Relaxed crystal structures

KLaNiO3 (P4/mmm), relaxed in r2SCAN+U:
{"group": "P4/mmm", "cell": {"a": 3.864, "c": 11.906}, "sites": [["Ni", "1a", 0, 0, 0], ["Ni", "1d", 0.5, 0.5, 0.5], ["La", "2h", 0.5, 0.5, 0.1507], ["K", "2g", 0, 0, 0.3702], ["O", "2f", 0, 0.5, 0], ["O", "2g", 0, 0, 0.1636], ["O", "2h", 0.5, 0.5, 0.3485]]}

NiPtO3 (Cmmm), relaxed in r2SCAN+U:
{"group": "Cmmm", "cell": {"a": 6.946, "b": 9.721, "c": 3.123}, "sites": [["Ni", "2a", 0, 0, 0], ["Pt", "4f", 0.25, 0.25, 0.5], ["Ni", "2b", 0.5, 0, 0], ["O", "8p", 0.1964, 0.1257, 0], ["O", "4j", 0, 0.3571, 0.5]]}

NiMnO3 (Cmmm), relaxed in r2SCAN+U:
{"group": "Cmmm", "cell": {"a": 6.934, "b": 9.489, "c": 2.904}, "sites": [["Ni", "2a", 0, 0, 0], ["Mn", "4f", 0.25, 0.25, 0.5], ["Ni", "2b", 0.5, 0, 0], ["O", "8p", 0.1909, 0.1299, 0], ["O", "4j", 0, 0.3449, 0.5]]}

Ni3Pt5O12 (Immm), relaxed in r2SCAN+U:
{"group": "Immm", "cell": {"a": 7.061, "b": 9.824, "c": 6.273}, "sites": [["Pt", "2a", 0, 0, 0], ["Ni", "2c", 0.5, 0.5, 0], ["Ni", "2b", 0, 0.5, 0.5], ["Ni", "2d", 0.5, 0, 0.5], ["Pt", "8k", 0.25, 0.25, 0.25], ["O", "8n", 0.2122, 0.127, 0], ["O", "8n", 0.3035, 0.3737, 0], ["O", "8l", 0, 0.3548, 0.246]]}

Ni2Pd3Au2O8 (P-1), relaxed in r2SCAN+U:
{"group": "P-1", "cell": {"a": 6.737, "b": 6.719, "c": 6.791, "alpha": 58.45, "beta": 58.28, "gamma": 57.21}, "sites": [["Ni", "1a", 0, 0, 0], ["Ni", "1b", 0, 0, 0.5], ["Pd", "1c", 0, 0.5, 0], ["Au", "1d", 0.5, 0, 0], ["Pd", "1e", 0.5, 0.5, 0], ["Pd", "1f", 0.5, 0, 0.5], ["Au", "1g", 0, 0.5, 0.5], ["O", "2i", 0.1336, 0.1353, 0.1679], ["O", "2i", 0.1272, 0.126, 0.5811], ["O", "2i", 0.1243, 0.601, 0.1322], ["O", "2i", 0.6012, 0.1238, 0.133]]}

Cu3Ni2Au2O8 (P-1), relaxed in r2SCAN+U:
{"group": "P-1", "cell": {"a": 6.739, "b": 6.575, "c": 6.656, "alpha": 58.72, "beta": 57.07, "gamma": 56.57}, "sites": [["Ni", "1a", 0, 0, 0], ["Ni", "1b", 0, 0, 0.5], ["Cu", "1c", 0, 0.5, 0], ["Au", "1d", 0.5, 0, 0], ["Cu", "1e", 0.5, 0.5, 0], ["Cu", "1f", 0.5, 0, 0.5], ["Au", "1g", 0, 0.5, 0.5], ["O", "2i", 0.1276, 0.1519, 0.1633], ["O", "2i", 0.1365, 0.1161, 0.5847], ["O", "2i", 0.1369, 0.5906, 0.1227], ["O", "2i", 0.5944, 0.1302, 0.1373]]}

NiPdPt2O6 (Immm), relaxed in r2SCAN+U:
{"group": "Immm", "cell": {"a": 7.126, "b": 9.895, "c": 6.246}, "sites": [["Pd", "2a", 0, 0, 0], ["Ni", "2c", 0.5, 0.5, 0], ["Ni", "2b", 0, 0.5, 0.5], ["Pd", "2d", 0.5, 0, 0.5], ["Pt", "8k", 0.25, 0.25, 0.25], ["O", "8n", 0.2117, 0.1269, 0], ["O", "8n", 0.3137, 0.3702, 0], ["O", "8l", 0, 0.3547, 0.2426]]}

Ni2Pd3Au2O8 (P-1), relaxed in r2SCAN:
{"group": "P-1", "cell": {"a": 6.718, "b": 6.699, "c": 6.807, "alpha": 58.56, "beta": 58.34, "gamma": 56.95}, "sites": [["Ni", "1a", 0, 0, 0], ["Ni", "1b", 0, 0, 0.5], ["Pd", "1c", 0, 0.5, 0], ["Au", "1d", 0.5, 0, 0], ["Pd", "1e", 0.5, 0.5, 0], ["Pd", "1f", 0.5, 0, 0.5], ["Au", "1g", 0, 0.5, 0.5], ["O", "2i", 0.1309, 0.1337, 0.1721], ["O", "2i", 0.1266, 0.1243, 0.5786], ["O", "2i", 0.1218, 0.6043, 0.1326], ["O", "2i", 0.6045, 0.1214, 0.1337]]}

NiPdPt2O6 (Pbam), relaxed in r2SCAN+U:
{"group": "Pbam", "cell": {"a": 7.089, "b": 9.92, "c": 3.148}, "sites": [["Ni", "2a", 0, 0, 0], ["Pd", "2c", 0, 0.5, 0], ["Pt", "4h", 0.2329, 0.2412, 0.5], ["O", "4g", 0.191, 0.3597, 0], ["O", "4g", 0.2285, 0.6154, 0], ["O", "4h", 0.0195, 0.8537, 0.5]]}

NiPd3O6 (Immm), relaxed in r2SCAN+U:
{"group": "Immm", "cell": {"a": 7.148, "b": 9.833, "c": 6.163}, "sites": [["Pd", "2a", 0, 0, 0], ["Ni", "2c", 0.5, 0.5, 0], ["Ni", "2b", 0, 0.5, 0.5], ["Pd", "2d", 0.5, 0, 0.5], ["Pd", "8k", 0.25, 0.25, 0.25], ["O", "8n", 0.2093, 0.1263, 0], ["O", "8n", 0.3131, 0.3737, 0], ["O", "8l", 0, 0.3565, 0.2421]]}

AgNiPt2O6 (Immm), relaxed in r2SCAN+U:
{"group": "Immm", "cell": {"a": 7.176, "b": 10.03, "c": 6.269}, "sites": [["Ag", "2a", 0, 0, 0], ["Ni", "2c", 0.5, 0.5, 0], ["Ni", "2b", 0, 0.5, 0.5], ["Ag", "2d", 0.5, 0, 0.5], ["Pt", "8k", 0.25, 0.25, 0.25], ["O", "8n", 0.2177, 0.13, 0], ["O", "8n", 0.3098, 0.3722, 0], ["O", "8l", 0, 0.3459, 0.2562]]}
